Relaxed point defects in Sr11Pb4Ti10O35 (P1)

Each is one defect in a periodic cell, named by the atoms that it adds and removes. Nearby atoms may have rearranged, and its site needn't be the most stable one. Unless it was free, the lattice is the bulk crystal's, which may come from another functional.

One interstitial Sr atom (O70Pb8Sr23Ti20, charge +2), loosely relaxed in r2SCAN:
121
Lattice="-4.2853 4.3916 -10.2156 4.4636 -4.3246 -10.2675 -8.7839 -8.7511 0.0998" pbc="T T T"
O -2.455 -3.431 -18.484
O -1.57 -0.794 -18.515
O -5.996 -5.195 -18.415
Ti -8.571 -8.684 -18.323
O -6.861 -7.809 -18.045
Sr -7.934 -5.701 -16.788
Sr -4.19 -4.316 -16.671
Sr -0.723 -2.561 -16.688
O -4.896 -6.923 -16.461
O -3.315 -1.707 -16.507
O -0.01 0.048 -16.412
Sr -6.814 -7.79 -15.195
O -6.085 -9.837 -14.221
O -8.052 -5.989 -14.222
O -1.007 -2.569 -14.156
O -2.603 0.91 -14.159
O -2.477 -7.833 -14.126
Pb -1.42 -5.135 -14.092
O -4.306 -4.276 -14.127
Pb 2.025 -3.428 -14.123
Pb -3.356 -1.821 -14.061
O -6.229 -0.944 -14.091
Pb -10.322 -5.222 -13.992
Pb -6.795 -3.43 -14.015
Pb -4.538 -6.641 -13.861
Sr -0.299 -0.143 -13.88
O -7.028 -7.879 -12.507
Ti -6.043 -9.555 -12.235
Ti -7.76 -6.121 -12.213
Ti 1.017 -6.081 -12.197
O -6.055 -5.278 -12.168
O 0.884 -1.695 -12.222
Ti -6.042 -0.815 -12.183
Ti -2.588 0.915 -12.167
O -4.356 -8.676 -12.146
Ti -2.419 -7.856 -12.099
O -9.613 -6.992 -12.081
O -0.773 -7.014 -12.077
O -3.374 -6.052 -12.056
O -8.714 -4.365 -12.068
O 0.015 -4.36 -12.142
Ti -9.506 -2.628 -12.115
O -5.254 -2.609 -12.075
Ti -0.763 -2.631 -12.125
O -1.739 -0.837 -12.074
O -4.354 0.032 -12.135
O -3.476 2.655 -12.143
O -5.245 -11.331 -12.049
Ti -4.268 -4.241 -12.036
O -2.605 -3.413 -12.044
O -7.871 -1.714 -11.983
O -6.16 -9.494 -10.257
O -7.737 -6.194 -10.261
Sr 1.865 -3.455 -10.255
Sr 0.058 0.023 -10.261
Sr -3.438 -10.431 -10.215
O -2.546 -7.848 -10.188
Sr -5.133 -6.946 -10.188
O 0.924 -6.066 -10.2
Sr -10.417 -5.256 -10.185
Sr -1.626 -5.207 -10.195
O -4.358 -4.323 -10.165
Sr -6.931 -3.458 -10.172
O -0.774 -2.631 -10.213
Sr -3.438 -1.693 -10.194
O -6.027 -0.847 -10.154
O -2.632 0.95 -10.216
Sr -5.173 1.788 -10.18
O -9.718 -2.668 -10.091
Sr -8.631 0.011 -10.127
O -12.954 -4.323 -10.04
Ti -6.113 -9.565 -8.295
O -4.348 -8.633 -8.318
O -9.532 -7.032 -8.299
Ti -7.756 -6.115 -8.282
O -3.403 -6.054 -8.263
Ti 0.986 -6.064 -8.25
O -8.699 -4.398 -8.266
O 0.962 -1.707 -8.326
O -1.682 -0.862 -8.339
Ti -2.553 0.842 -8.277
O -5.175 -11.288 -8.25
O -6.942 -7.841 -8.25
Ti -2.526 -7.769 -8.238
O -0.801 -6.959 -8.24
O -6.05 -5.223 -8.242
O 0.071 -4.333 -8.225
O -2.549 -3.459 -8.217
O -5.168 -2.597 -8.19
Ti -0.794 -2.604 -8.234
O -7.809 -1.74 -8.246
Ti -6.057 -0.865 -8.225
O -4.285 0.03 -8.211
O -3.395 2.664 -8.171
Ti -4.288 -4.323 -8.14
Ti -9.585 -2.611 -8.143
Sr -10.201 -5.579 -6.528
Sr 1.833 -3.439 -6.48
Sr -8.649 -8.753 -6.385
Sr -5.224 -6.937 -6.411
Sr -1.663 -5.218 -6.392
Sr -6.94 -3.482 -6.415
Sr -3.41 -1.706 -6.405
O -6.07 -9.522 -6.288
O -2.598 -7.786 -6.28
O -7.773 -6.143 -6.286
O -0.756 -2.519 -6.302
O -2.41 0.855 -6.32
O -4.312 -4.37 -6.226
O -6.021 -0.837 -6.245
O -5.326 -6.904 -3.857
O -3.636 -1.81 -3.881
O -0.183 -0.036 -3.926
Pb -0.729 -2.517 -3.821
Pb -7.745 -6.093 -3.748
Sr -4.358 -4.369 -3.711
O -7.074 -7.858 -1.9
O -2.669 -3.508 -1.869
Ti -8.747 -8.711 -1.831
O -6.178 -5.267 -1.834
O -1.78 -0.872 -1.817

One interstitial Ti atom (O70Pb8Sr22Ti21, charge +4), loosely relaxed in r2SCAN:
121
Lattice="-4.2853 4.3916 -10.2156 4.4636 -4.3246 -10.2675 -8.7839 -8.7511 0.0998" pbc="T T T"
Ti -8.582 -8.662 -18.558
O -6.877 -7.803 -18.614
O -5.958 -5.198 -18.471
O -2.464 -3.433 -18.469
Ti -3.286 -1.672 -18.445
O -1.531 -0.794 -18.308
Sr -7.843 -5.804 -16.829
Sr -4.225 -4.262 -16.668
Sr -0.684 -2.614 -16.695
O -3.385 -1.727 -16.493
O -5.574 -7.158 -16.373
O -8.192 -8.475 -16.176
Ti -6.81 -7.778 -15.153
O -7.709 -6.441 -14.253
O -6.281 -9.285 -14.241
O -0.956 -2.557 -14.164
O -2.585 0.915 -14.164
O -2.482 -7.898 -14.121
Pb -1.477 -5.139 -14.1
O -4.35 -4.263 -14.122
Pb -3.338 -1.804 -14.079
O -6.157 -0.943 -14.1
Pb -6.706 -3.464 -14.017
Pb 1.841 -3.479 -13.999
Pb -10.452 -5.339 -13.883
Pb -4.666 -6.702 -13.768
Sr -0.189 -0.102 -13.81
O -5.174 -11.277 -12.288
O -8.644 -4.348 -12.309
Ti -9.497 -2.625 -12.257
O 0.953 -1.777 -12.257
Ti 1.01 -6.086 -12.196
O -0.012 -4.364 -12.153
Ti -6.063 -0.85 -12.192
Ti -6.066 -9.533 -12.064
O -4.384 -8.594 -12.139
Ti -2.418 -7.857 -12.09
O -0.739 -7.044 -12.069
O -9.621 -6.901 -12.145
Ti -7.768 -6.133 -12.059
O -3.336 -6.034 -12.107
O -6.011 -5.337 -12.15
O -2.609 -3.379 -12.059
O -5.292 -2.635 -12.06
Ti -0.796 -2.627 -12.113
O -7.88 -1.662 -12.103
O -1.676 -0.813 -12.062
O -4.326 -0.013 -12.078
Ti -2.61 0.878 -12.131
O -3.5 2.639 -12.148
O -7.096 -7.907 -11.966
Ti -4.257 -4.254 -12.037
O 4.333 -4.315 -10.268
Sr -3.438 -10.429 -10.244
O -6.032 -9.708 -10.227
O -2.569 -7.814 -10.199
O -7.861 -5.952 -10.22
O 1.044 -6.024 -10.207
Sr -10.443 -5.258 -10.194
Sr -1.627 -5.212 -10.178
O -4.323 -4.343 -10.169
Sr -6.914 -3.461 -10.164
Sr 1.819 -3.455 -10.244
O -0.763 -2.607 -10.218
Sr -3.451 -1.713 -10.168
Sr 0.041 0.014 -10.189
O -2.559 0.966 -10.233
Sr -5.186 1.755 -10.201
Sr -5.135 -6.941 -10.134
O -9.467 -2.665 -10.144
O -6.149 -0.884 -10.138
Sr -8.63 0.006 -10.139
O -6.928 -7.829 -8.37
O -4.329 -8.667 -8.313
O -9.532 -7.02 -8.266
O -0.789 -6.937 -8.298
O 0.106 -4.319 -8.25
Ti -9.592 -2.639 -8.314
O 0.954 -1.677 -8.314
O -1.694 -0.862 -8.312
O -4.303 0.026 -8.295
Ti -2.57 0.846 -8.261
Ti -6.106 -9.567 -8.189
Ti -2.522 -7.783 -8.242
Ti -7.78 -6.109 -8.188
O -3.415 -6.068 -8.229
O -6.051 -5.221 -8.223
O -2.539 -3.469 -8.225
O -5.182 -2.603 -8.211
Ti -0.8 -2.604 -8.218
Ti -6.075 -0.871 -8.203
O -3.42 2.67 -8.232
O -5.207 -11.34 -8.138
O -8.696 -4.356 -8.114
Ti -4.291 -4.335 -8.134
O -7.848 -1.759 -8.015
Sr -10.329 -5.502 -6.547
Sr 1.806 -3.417 -6.477
Sr -8.692 -8.736 -6.366
Sr -5.191 -6.96 -6.393
Sr -1.65 -5.229 -6.41
Sr -6.902 -3.502 -6.4
Sr -3.427 -1.702 -6.409
O -6.068 -9.483 -6.299
O -2.536 -7.817 -6.307
O -7.765 -6.187 -6.282
O -0.736 -2.549 -6.303
O -2.495 0.876 -6.342
O -4.313 -4.335 -6.227
O -5.94 -0.809 -6.238
O -0.022 -0.14 -3.978
O -5.412 -6.768 -3.896
O -3.649 -1.732 -3.895
Pb -7.753 -5.982 -3.761
Pb -0.743 -2.607 -3.838
Sr -4.339 -4.337 -3.737
Ti -8.766 -8.708 -2.002
O -1.821 -0.769 -1.984
O -2.606 -3.47 -1.908
O -7.02 -7.938 -1.847
O -6.229 -5.299 -1.788

One interstitial Pb atom (O70Pb9Sr22Ti20, charge +4), loosely relaxed in r2SCAN:
121
Lattice="-4.2853 4.3916 -10.2156 4.4636 -4.3246 -10.2675 -8.7839 -8.7511 0.0998" pbc="T T T"
Ti -8.586 -8.68 -18.576
O -6.867 -7.812 -18.533
O -2.448 -3.431 -18.499
O -5.964 -5.192 -18.448
O -1.528 -0.771 -18.286
Sr -7.84 -5.91 -16.858
Sr -4.203 -4.285 -16.701
Sr -0.704 -2.614 -16.706
O -3.379 -1.757 -16.489
O -5.211 -7.082 -16.442
O -8.242 -8.447 -16.079
Pb -6.65 -7.699 -14.784
O -6.077 -9.751 -14.274
O -7.909 -5.957 -14.287
O -4.287 -4.348 -14.163
O -0.992 -2.573 -14.158
O -2.631 0.84 -14.169
O -2.48 -7.726 -14.146
Pb -1.418 -5.103 -14.104
Pb 1.942 -3.383 -14.098
Pb -3.369 -1.841 -14.078
Pb -10.347 -5.336 -13.959
Pb -6.821 -3.597 -14.008
Sr -0.335 -0.19 -13.871
Pb -4.375 -6.579 -13.832
O -7.117 -7.913 -12.501
O -4.392 -8.592 -12.196
O -9.63 -6.924 -12.156
Ti 1.028 -6.07 -12.213
O -6.025 -5.325 -12.184
O 0.914 -1.753 -12.218
Ti -6.083 -0.854 -12.201
O -3.504 2.656 -12.225
O -5.18 -11.261 -12.08
Ti -6.043 -9.566 -12.086
Ti -7.793 -6.113 -12.075
O -8.64 -4.352 -12.118
O -0.022 -4.375 -12.137
O -5.287 -2.63 -12.13
Ti -0.788 -2.645 -12.092
O -7.872 -1.655 -12.12
O -4.344 0.018 -12.064
Ti -2.614 0.869 -12.127
Ti -2.409 -7.856 -12.037
O -0.744 -7.047 -12.013
O -3.342 -6.031 -12.01
Ti -4.281 -4.24 -11.984
O -2.627 -3.386 -12.042
O -1.721 -0.827 -12.016
O -6.156 -9.442 -10.251
O -7.742 -6.234 -10.253
O 4.389 -4.392 -10.264
Sr 1.828 -3.452 -10.266
Sr -3.409 -10.445 -10.234
O -2.583 -7.894 -10.191
O 1.049 -5.982 -10.178
Sr -10.434 -5.246 -10.206
Sr -1.611 -5.211 -10.165
O -4.374 -4.306 -10.157
Sr -6.944 -3.445 -10.155
O -9.538 -2.574 -10.152
O -0.784 -2.647 -10.204
Sr -3.45 -1.704 -10.163
Sr 0.039 0.01 -10.205
O -2.588 1.023 -10.231
Sr -5.191 1.744 -10.202
Sr -5.127 -6.943 -10.134
O -6.108 -0.921 -10.145
Sr -8.607 0.006 -10.13
O -5.207 -11.325 -8.266
O -4.342 -8.673 -8.287
O -9.549 -7.008 -8.264
O -0.795 -6.951 -8.299
O -3.413 -6.075 -8.261
O -8.681 -4.384 -8.297
Ti -9.584 -2.614 -8.287
O 0.954 -1.698 -8.337
O -1.686 -0.854 -8.34
O -4.287 0.015 -8.291
Ti -2.557 0.86 -8.255
Ti -6.115 -9.565 -8.184
O -6.949 -7.842 -8.196
Ti -2.537 -7.797 -8.202
Ti -7.789 -6.113 -8.165
Ti 0.99 -6.062 -8.239
O -6.058 -5.237 -8.226
O 0.087 -4.329 -8.211
O -2.553 -3.473 -8.2
O -5.178 -2.614 -8.167
Ti -0.805 -2.609 -8.213
Ti -6.051 -0.87 -8.214
O -3.445 2.66 -8.189
Ti -4.305 -4.34 -8.101
O -7.826 -1.757 -8.091
Sr -10.375 -5.404 -6.582
Sr 1.803 -3.413 -6.483
Sr -8.713 -8.73 -6.369
Sr -5.194 -6.98 -6.385
Sr -1.657 -5.246 -6.405
Sr -6.955 -3.499 -6.418
Sr -3.414 -1.703 -6.4
O -6.074 -9.587 -6.285
O -2.553 -7.825 -6.295
O -7.82 -6.094 -6.268
O -0.742 -2.524 -6.301
O -2.485 0.857 -6.332
O -4.329 -4.397 -6.215
O -5.955 -0.792 -6.25
O -8.875 -8.59 -3.869
O -5.325 -6.944 -3.887
O -1.837 -5.123 -3.889
O -3.66 -1.809 -3.877
Pb -0.783 -2.746 -3.829
Pb -7.898 -6.07 -3.747
Sr -4.37 -4.341 -3.722
Ti -8.756 -8.751 -2.003
Ti -5.243 -7.012 -2.023
O -1.808 -0.773 -1.969
O -6.215 -5.28 -1.896
O -7.032 -7.91 -1.822
O -2.618 -3.462 -1.839

One interstitial Pb atom (O70Pb9Sr22Ti20, charge +2), loosely relaxed in r2SCAN:
121
Lattice="-4.2853 4.3916 -10.2156 4.4636 -4.3246 -10.2675 -8.7839 -8.7511 0.0998" pbc="T T T"
O -2.457 -3.43 -18.506
O -1.589 -0.802 -18.546
O -5.986 -5.189 -18.409
Ti -8.597 -8.688 -18.346
O -6.86 -7.809 -18.232
Sr -7.903 -5.844 -16.787
Sr -4.172 -4.315 -16.705
Sr -0.733 -2.574 -16.717
O -4.859 -6.93 -16.518
O -3.314 -1.712 -16.517
O -0.038 0.05 -16.495
Pb -6.673 -7.734 -14.853
O -5.957 -9.872 -14.207
O -8.01 -5.861 -14.19
O -4.262 -4.275 -14.162
O -1.015 -2.591 -14.171
O -2.605 0.917 -14.169
O -2.487 -7.839 -14.147
Pb -1.395 -5.096 -14.105
Pb 2.023 -3.416 -14.128
Pb -3.377 -1.865 -14.065
Pb -10.337 -5.245 -13.967
Pb -6.872 -3.508 -14.019
Sr -0.356 -0.179 -13.951
Pb -4.379 -6.55 -13.905
O -7.052 -7.893 -12.524
Ti 1.015 -6.083 -12.199
O -6.041 -5.277 -12.165
Ti -9.508 -2.617 -12.156
O 0.889 -1.706 -12.245
Ti -6.05 -0.824 -12.221
Ti -2.596 0.903 -12.167
O -3.484 2.65 -12.167
Ti -6.043 -9.576 -12.128
O -4.354 -8.677 -12.147
Ti -2.426 -7.863 -12.054
O -9.614 -6.965 -12.115
O -0.775 -7.035 -12.079
Ti -7.785 -6.099 -12.129
O 0 -4.363 -12.143
O -5.245 -2.607 -12.091
Ti -0.771 -2.632 -12.11
O -1.731 -0.834 -12.077
O -4.344 0.036 -12.134
O -5.226 -11.32 -12.012
O -3.362 -6.05 -12.015
O -8.685 -4.355 -12.009
Ti -4.289 -4.24 -12.002
O -2.612 -3.403 -12.04
O -7.857 -1.691 -12.007
O -6.187 -9.449 -10.255
O -7.714 -6.247 -10.253
Sr -3.42 -10.466 -10.189
O -2.549 -7.874 -10.178
Sr -5.134 -6.949 -10.167
O 0.902 -6.061 -10.207
Sr -10.444 -5.232 -10.175
Sr -1.629 -5.21 -10.186
O -4.357 -4.319 -10.158
Sr 1.858 -3.472 -10.249
Sr -6.947 -3.441 -10.169
O -0.776 -2.624 -10.213
Sr -3.442 -1.683 -10.194
O -6.007 -0.857 -10.158
Sr 0.044 0.027 -10.248
O -2.606 0.957 -10.226
Sr -5.173 1.787 -10.198
O -12.993 -4.357 -10.084
O -9.674 -2.614 -10.119
Sr -8.623 0.002 -10.136
O -5.203 -11.299 -8.291
O -4.349 -8.667 -8.3
O -9.539 -7.008 -8.289
O -3.415 -6.07 -8.258
Ti 0.973 -6.071 -8.263
O -8.685 -4.393 -8.31
O -7.789 -1.733 -8.267
O 0.954 -1.705 -8.326
Ti -6.052 -0.864 -8.251
O -1.679 -0.857 -8.335
Ti -2.555 0.86 -8.274
Ti -6.119 -9.569 -8.221
O -6.946 -7.841 -8.197
Ti -2.54 -7.797 -8.2
O -0.816 -6.962 -8.233
Ti -7.776 -6.111 -8.218
O -6.05 -5.228 -8.232
O 0.063 -4.334 -8.226
O -2.55 -3.467 -8.211
Ti -9.579 -2.61 -8.183
O -5.159 -2.603 -8.182
Ti -0.8 -2.602 -8.225
O -4.275 0.03 -8.231
O -3.416 2.652 -8.201
Ti -4.294 -4.333 -8.122
Sr -10.3 -5.474 -6.545
Sr 1.807 -3.454 -6.487
Sr -8.687 -8.733 -6.369
Sr -5.21 -6.957 -6.39
Sr -1.66 -5.226 -6.394
Sr -6.928 -3.475 -6.433
Sr -3.416 -1.696 -6.411
O -6.069 -9.568 -6.286
O -2.621 -7.819 -6.269
O -7.813 -6.101 -6.279
O -0.758 -2.515 -6.302
O -6.006 -0.816 -6.256
O -2.42 0.872 -6.326
O -4.307 -4.385 -6.222
O -5.221 -6.964 -3.861
O -1.923 -5.256 -3.887
O -3.639 -1.812 -3.886
O -0.189 0.009 -3.931
Pb -0.739 -2.548 -3.816
Pb -7.868 -6.037 -3.732
Sr -4.372 -4.359 -3.712
O -7.052 -7.879 -1.898
O -6.179 -5.274 -1.871
O -2.658 -3.497 -1.853
Ti -8.746 -8.72 -1.843
O -1.796 -0.861 -1.841

One interstitial Pb atom (O70Pb9Sr22Ti20, charge +3, atomic moments summing to 0.9 μB), loosely relaxed in r2SCAN:
121
Lattice="-4.2853 4.3916 -10.2156 4.4636 -4.3246 -10.2675 -8.7839 -8.7511 0.0998" pbc="T T T"
O 0.152 0.015 -20.439
Ti -8.581 -8.684 -18.491
O -2.445 -3.428 -18.504
O -6.855 -7.807 -18.435
O -5.971 -5.19 -18.435
O -1.546 -0.782 -18.344
Sr -7.874 -5.881 -16.84
Sr -4.196 -4.291 -16.708
Sr -0.703 -2.591 -16.705
O -5.04 -7.046 -16.504
O -3.367 -1.759 -16.492
O -8.502 -8.536 -16.232
Pb -6.702 -7.725 -14.841
O -6.065 -9.84 -14.241
O -7.983 -5.886 -14.248
O -4.298 -4.285 -14.168
O -0.998 -2.578 -14.158
O -2.633 0.864 -14.164
O -2.446 -7.765 -14.143
Pb -1.406 -5.112 -14.103
Pb 1.962 -3.384 -14.116
Pb -3.384 -1.868 -14.075
Pb -10.339 -5.298 -13.967
Pb -6.839 -3.593 -14.005
Pb -4.371 -6.574 -13.889
Sr -0.352 -0.191 -13.89
O -7.11 -7.908 -12.488
O -4.388 -8.608 -12.207
O -6.037 -5.303 -12.195
Ti -9.53 -2.625 -12.195
O 0.905 -1.746 -12.217
Ti -6.076 -0.854 -12.195
O -3.503 2.66 -12.198
Ti -6.045 -9.569 -12.109
Ti -2.416 -7.858 -12.053
O -9.632 -6.926 -12.147
Ti -7.797 -6.121 -12.098
O -0.023 -4.377 -12.14
O -8.655 -4.342 -12.065
O -5.274 -2.617 -12.117
Ti -0.783 -2.645 -12.095
O -7.864 -1.654 -12.102
O -4.342 0.034 -12.071
Ti -2.613 0.882 -12.135
O -5.188 -11.277 -12.024
O -0.752 -7.042 -12.009
O -3.349 -6.03 -12.016
Ti -4.283 -4.251 -11.996
O -2.626 -3.388 -12.041
O -1.721 -0.825 -12.025
O -6.162 -9.436 -10.253
O -7.73 -6.237 -10.255
Sr 1.85 -3.457 -10.262
Sr -3.411 -10.461 -10.217
O -2.593 -7.893 -10.192
Sr -5.13 -6.947 -10.159
O 1.019 -5.99 -10.181
Sr -10.442 -5.234 -10.194
Sr -1.615 -5.214 -10.174
O -4.376 -4.307 -10.162
Sr -6.951 -3.445 -10.162
O -0.782 -2.65 -10.203
Sr -3.446 -1.701 -10.174
O -6.077 -0.902 -10.152
Sr 0.047 0.015 -10.225
O -2.583 1.013 -10.226
Sr -5.183 1.768 -10.2
O -9.563 -2.573 -10.141
Sr -8.615 -0.004 -10.132
O -5.206 -11.308 -8.282
O -4.346 -8.666 -8.287
O -9.539 -7.012 -8.268
O -0.8 -6.957 -8.296
O -3.41 -6.072 -8.265
O -8.676 -4.393 -8.32
O 0.954 -1.701 -8.335
O -1.68 -0.858 -8.338
O -4.277 0.022 -8.279
Ti -2.552 0.858 -8.262
Ti -6.117 -9.567 -8.205
O -6.947 -7.842 -8.197
Ti -2.541 -7.798 -8.212
Ti -7.782 -6.112 -8.192
Ti 0.984 -6.067 -8.246
O -6.051 -5.236 -8.23
O 0.083 -4.333 -8.204
O -2.551 -3.473 -8.202
Ti -9.576 -2.61 -8.237
O -5.166 -2.609 -8.169
Ti -0.798 -2.611 -8.213
O -7.799 -1.742 -8.15
Ti -6.047 -0.865 -8.223
O -3.426 2.653 -8.183
Ti -4.299 -4.338 -8.11
Sr -10.336 -5.433 -6.572
Sr 1.832 -3.424 -6.481
Sr -8.699 -8.735 -6.366
Sr -5.203 -6.972 -6.386
Sr -1.655 -5.248 -6.405
Sr -6.945 -3.497 -6.425
Sr -3.413 -1.701 -6.401
O -6.072 -9.58 -6.288
O -2.57 -7.823 -6.292
O -7.818 -6.094 -6.274
O -0.75 -2.523 -6.298
O -5.961 -0.793 -6.251
O -2.457 0.857 -6.327
O -4.316 -4.401 -6.219
O -5.317 -6.955 -3.87
O -1.833 -5.11 -3.89
O -3.666 -1.827 -3.875
O -8.896 -8.577 -3.846
Pb -0.773 -2.743 -3.824
Pb -7.885 -6.085 -3.743
Sr -4.374 -4.355 -3.719
Ti -8.764 -8.744 -1.963
O -6.205 -5.276 -1.877
Ti -3.439 -1.754 -1.942
O -1.803 -0.793 -1.931
O -7.04 -7.896 -1.818
O -2.626 -3.466 -1.833

O in place of one Sr atom (O71Pb8Sr21Ti20, charge +2), loosely relaxed in r2SCAN:
120
Lattice="-4.2853 4.3916 -10.2156 4.4636 -4.3246 -10.2675 -8.7839 -8.7511 0.0998" pbc="T T T"
Sr -4.259 -4.317 -20.358
O -5.955 -5.184 -18.556
O -6.861 -7.798 -18.474
O -1.57 -0.841 -18.485
O -2.467 -3.426 -18.411
Ti -8.607 -8.703 -18.327
Sr -0.703 -2.561 -16.681
Sr -7.749 -6.084 -16.647
Sr -4.245 -4.235 -16.633
O -5.089 -6.897 -16.519
O -6.907 -3.682 -16.519
O -8.6 -8.654 -16.436
O -3.119 -1.79 -16.312
O -4.543 -4.363 -14.168
O -1.046 -2.309 -14.204
O -5.587 -1.187 -14.193
O -2.799 0.643 -14.243
O -6.238 -9.597 -14.102
O -7.852 -6.088 -14.121
Pb -6.808 -3.588 -14.079
Pb 1.963 -3.44 -14.057
Pb -3.194 -1.598 -14.121
Pb -5.058 -6.869 -14.004
Pb -1.629 -5.209 -13.998
Sr -8.651 -8.706 -13.92
Pb -10.215 -5.122 -13.934
O -2.802 -3.083 -12.392
O -3.772 2.419 -12.294
O -5.096 -11.327 -12.214
Ti -6.017 -9.556 -12.194
O -0.679 -7.171 -12.178
O -9.738 -6.802 -12.221
O -3.246 -5.973 -12.249
O -0.217 -4.432 -12.207
O -8.586 -4.256 -12.194
O 0.961 -1.883 -12.189
O -7.883 -1.475 -12.19
O -4.141 -0.344 -12.157
O -4.4 -8.566 -12.136
O -7.128 -7.916 -12.078
Ti -2.487 -7.809 -12.119
Ti -7.77 -6.122 -12.118
O -6.006 -5.386 -12.063
Ti -4.315 -4.294 -12.121
Ti -9.479 -2.554 -12.129
Ti -0.765 -2.559 -12.122
O -1.464 -0.699 -12.095
Ti -2.511 0.861 -12.076
O -5.47 -2.713 -12.035
Ti -5.993 -0.887 -11.999
O -4.144 -4.338 -10.266
O -0.909 -2.663 -10.258
O -2.588 1.003 -10.25
O -4.268 4.3 -10.28
Sr -3.441 -10.428 -10.162
O -6.08 -9.654 -10.233
O -2.552 -7.754 -10.234
O 0.941 -6.171 -10.204
O -7.938 -6.076 -10.213
Sr 1.83 -3.43 -10.2
O -9.533 -2.634 -10.217
O -6.098 -0.693 -10.211
Sr -8.647 -8.736 -10.075
Sr -5.153 -6.978 -10.147
Sr -10.409 -5.195 -10.089
Sr -1.671 -5.234 -10.066
Sr -6.954 -3.517 -10.111
Sr -3.39 -1.752 -10.116
Sr -5.188 1.806 -10.137
O -6.066 -5.196 -8.353
O -5.211 -11.373 -8.261
O -4.307 -8.743 -8.315
O -6.914 -7.827 -8.281
Ti 0.91 -6.098 -8.288
O 0.146 -4.307 -8.275
O -5.17 -2.577 -8.346
O 0.936 -1.702 -8.343
O -1.672 -0.839 -8.319
O -4.29 0.044 -8.257
Ti -6.052 -9.593 -8.222
O -9.557 -6.983 -8.177
O -0.787 -6.984 -8.231
Ti -7.79 -6.075 -8.192
O -3.511 -6.121 -8.23
O -8.706 -4.35 -8.204
O -2.56 -3.419 -8.176
Ti -9.576 -2.573 -8.157
O -7.791 -1.727 -8.243
Ti -2.515 0.897 -8.173
O -3.389 2.661 -8.221
Ti -2.56 -7.787 -8.13
Ti -4.253 -4.35 -8.097
Ti -0.808 -2.631 -8.125
Ti -6.035 -0.865 -8.125
Sr 1.807 -3.488 -6.502
Sr -8.64 -8.7 -6.381
Sr -5.187 -6.972 -6.414
Sr -6.961 -3.473 -6.421
Sr -3.396 -1.717 -6.401
O -6.035 -9.577 -6.314
O -7.732 -6.078 -6.282
Sr -10.417 -5.214 -6.338
O -4.537 -4.267 -6.282
O -5.979 -0.904 -6.268
O -2.495 0.898 -6.295
O -0.684 -2.335 -6.241
O -1.523 -4.453 -4.774
O -0.354 -0.382 -4.003
O -5.403 -6.865 -3.908
O -6.979 -3.632 -3.903
Pb -0.662 -2.593 -3.879
O -3.618 -1.731 -3.919
Pb -7.676 -5.972 -3.777
Sr -4.303 -4.324 -3.824
O -2.277 -3.388 -2.225
Ti -3.476 -1.733 -2.017
O -7.016 -8.101 -1.938
Ti 0.005 0.009 -1.919
O -6.331 -5.337 -1.821
O -1.962 -0.674 -1.835
